Relaxed structures: P4/mmm NbRu(101) on F-43m AlP(110)

3 cells of NbRu(101) on 2 of AlP(110), with [1-1-1] along [001]; the film is strained by +3.8% and −2.1% in the plane and −0.9% along its normal. The learned potential PET-MAD placed the film on the substrate, for up to three pairs of terminations. DFT then relaxed up to 6 Å on each side of the interface, with the rest of the substrate held and the rest of the film rigid, and the same atoms of each slab alone.

The strained slab of P4/mmm NbRu(101) alone (18 Nb and 18 Ru atoms), relaxed in r2SCAN+rVV10:
36
Lattice="0 5.4636 0 -7.7267 0 0 0 0 25.6" pbc="T T F"
Nb -5.316 1.627 7.099
Nb -0.165 3.449 7.099
Nb -2.741 5.27 7.099
Ru -0.15 0.726 7.377
Ru -2.726 2.547 7.377
Ru -5.301 4.369 7.377
Ru -4.038 0.703 9.369
Nb -1.465 1.607 9.407
Ru -6.613 2.524 9.369
Nb -4.04 3.428 9.407
Ru -1.462 4.345 9.369
Nb -6.616 5.249 9.407
Ru -0.156 0.735 11.51
Ru -2.732 2.556 11.51
Ru -5.307 4.377 11.51
Nb -5.31 1.648 11.766
Nb -0.159 3.469 11.766
Nb -2.734 5.29 11.766
Nb -6.274 0.293 13.91
Ru -3.699 1.204 13.91
Nb -1.123 2.114 13.91
Ru -6.274 3.025 13.91
Nb -3.699 3.935 13.91
Ru -1.123 4.846 13.91
Nb -2.389 0.322 16.144
Nb -4.965 2.143 16.144
Nb -7.54 3.965 16.144
Ru -7.54 1.236 16.195
Ru -2.389 3.057 16.195
Ru -4.964 4.878 16.195
Ru -3.671 1.241 18.204
Ru -6.247 3.062 18.204
Ru -1.096 4.883 18.204
Nb -6.254 0.325 18.416
Nb -1.102 2.146 18.416
Nb -3.678 3.967 18.416
